Relaxed structures: P63/mmc Tl(10-11) on Im-3m W(110)

2 cells of Tl(10-11) on 6 of W(110), with [2-1-1-3] along [001]; the film is strained by +0.2% and −4.2% in the plane and +3.7% along its normal. The learned potential PET-MAD placed the film on the substrate, for up to three pairs of terminations. DFT then relaxed up to 6 Å on each side of the interface, with the rest of the substrate held and the rest of the film rigid, and the same atoms of each slab alone.

The interface (Tl20W36), relaxed in r2SCAN+rVV10:
56
Lattice="-3.6475 -5.1584 0 4.5594 -5.1584 0 0 0 38.4" pbc="T T F"
W 1.825 -9.024 6.812
W -1.823 -6.445 6.812
W 0.913 -6.445 6.812
W 3.648 -6.445 6.812
W 0.001 -3.866 6.812
W 2.736 -3.866 6.812
W 0.001 -7.736 8.963
W -3.646 -5.157 8.963
W -0.911 -5.157 8.963
W 1.825 -5.157 8.963
W -1.823 -2.578 8.963
W 0.913 -2.578 8.963
W -1.824 -6.448 11.191
W 0.912 -6.448 11.191
W -2.736 -3.869 11.191
W 0 -3.869 11.191
W 2.736 -3.869 11.191
W -0.912 -1.29 11.191
W 0.912 -10.315 13.43
W 0.002 -7.737 13.429
W 2.736 -7.735 13.43
W -0.912 -5.156 13.429
W 1.825 -5.157 13.429
W 0.911 -2.576 13.429
W 1.825 -9.024 15.671
W -1.821 -6.446 15.659
W 0.912 -6.443 15.662
W 3.649 -6.443 15.671
W 0.001 -3.866 15.661
W 2.735 -3.862 15.658
W -3.644 -5.154 17.847
W 0.001 -7.731 17.854
W 2.735 -7.731 17.858
W -0.911 -5.155 17.858
W 1.822 -5.148 17.853
W 0.92 -2.572 17.853
Tl -0.449 -3.587 20.341
Tl 1.291 -6.681 20.355
Tl -2.181 -6.226 20.408
Tl 3.196 -4.124 20.389
Tl 3.494 -6.473 22.874
Tl 1.237 -3.923 22.997
Tl -2.196 -4.417 23.237
Tl 0.04 -7.008 23.264
Tl 3.343 -4.204 25.693
Tl 1.063 -1.625 25.693
Tl 2.289 -7.343 26.095
Tl 0.009 -4.764 26.095
Tl -0.469 -7.247 28.453
Tl -2.749 -4.667 28.453
Tl 2.163 -5.303 28.814
Tl -0.117 -2.724 28.814
Tl 1.712 -7.723 31.24
Tl -0.567 -5.144 31.24
Tl 2.034 -3.234 31.567
Tl -0.246 -0.654 31.567

The strained slab of P63/mmc Tl(10-11) alone (Tl20), relaxed in r2SCAN+rVV10:
20
Lattice="-3.6475 -5.1584 0 4.5594 -5.1584 0 0 0 25.6" pbc="T T F"
Tl 1.169 -5.891 7.192
Tl -1.114 -3.317 7.194
Tl 0.11 -9.026 7.582
Tl -2.172 -6.451 7.576
Tl 3.313 -6.333 9.878
Tl 1.034 -3.752 9.88
Tl 0.037 -6.942 10.313
Tl -2.243 -4.365 10.314
Tl 3.274 -4.237 12.597
Tl 0.995 -1.658 12.597
Tl 2.22 -7.376 12.999
Tl -0.059 -4.797 12.999
Tl -0.537 -7.28 15.357
Tl -2.817 -4.7 15.357
Tl 2.095 -5.336 15.718
Tl -0.185 -2.757 15.718
Tl 1.644 -7.756 18.144
Tl -0.636 -5.177 18.144
Tl 1.966 -3.267 18.471
Tl -0.314 -0.687 18.471
